Relaxed point defects in Hf2CN (R-3m)

Each is one defect in a periodic cell, named by the atoms that it adds and removes. Nearby atoms may have rearranged, and its site needn't be the most stable one. Unless it was free, the lattice is the bulk crystal's, which may come from another functional.

One Hf vacancy (C15Hf29N15), relaxed in r2SCAN:
59
Lattice="-4.8632 -8.4234 0 4.8632 -6.5515 -5.2973 8.1054 0.9359 5.2973" pbc="T T T"
C 4.864 -6.552 -5.29
Hf 3.216 -11.222 -3.986
Hf 1.592 -14.054 -3.944
Hf 4.855 -8.376 -3.932
Hf 3.289 -5.639 -3.93
N 1.616 -10.292 -2.657
N 3.156 -7.542 -2.718
N 6.578 -7.537 -2.722
N 4.867 -4.577 -2.718
N 3.234 -13.107 -2.646
N -1.622 -10.294 -2.648
N 4.855 -10.282 -2.642
N -0.001 -7.488 -2.643
N 1.639 -4.689 -2.631
Hf 1.605 -12.226 -1.313
Hf 4.856 -12.166 -1.281
Hf -3.233 -9.367 -1.305
Hf 0.015 -9.364 -1.327
Hf 3.272 -9.307 -1.3
Hf 6.433 -9.292 -1.309
Hf -1.618 -6.553 -1.308
Hf 1.699 -6.554 -1.294
Hf 8.033 -6.543 -1.319
Hf 3.293 -3.817 -1.305
Hf 0.008 -3.744 -1.278
C 3.245 -11.233 0.001
C 6.485 -11.232 -0.003
C -1.614 -8.425 -0.006
C 1.631 -8.423 0
C 8.085 -8.412 -0.027
C -0.002 -5.616 0.007
C 6.547 -5.577 0.047
C 9.73 -5.615 -0.005
C 1.623 -2.808 0.002
C 4.881 -2.821 -0.012
C 4.859 -8.494 0.05
C 3.183 -5.584 0.057
Hf 6.443 -7.466 1.246
Hf 4.875 -4.727 1.25
Hf 4.881 -10.315 1.326
Hf 8.09 -10.277 1.284
Hf 0.004 -7.49 1.305
Hf 3.277 -7.473 1.264
Hf 9.703 -7.482 1.284
Hf 1.609 -4.662 1.33
Hf 8.133 -4.685 1.325
Hf 3.258 -1.89 1.283
Hf 6.509 -1.884 1.292
N 4.869 -6.551 2.64
N 3.246 -3.744 2.646
N 4.874 -0.94 2.64
N 3.241 -9.364 2.66
N 1.616 -6.551 2.656
N 6.491 -3.744 2.659
Hf 3.231 -5.609 3.993
Hf 4.85 -2.803 3.972
Hf 6.483 0.005 4.001
C 4.866 -4.68 5.29
C 6.483 -1.871 5.292
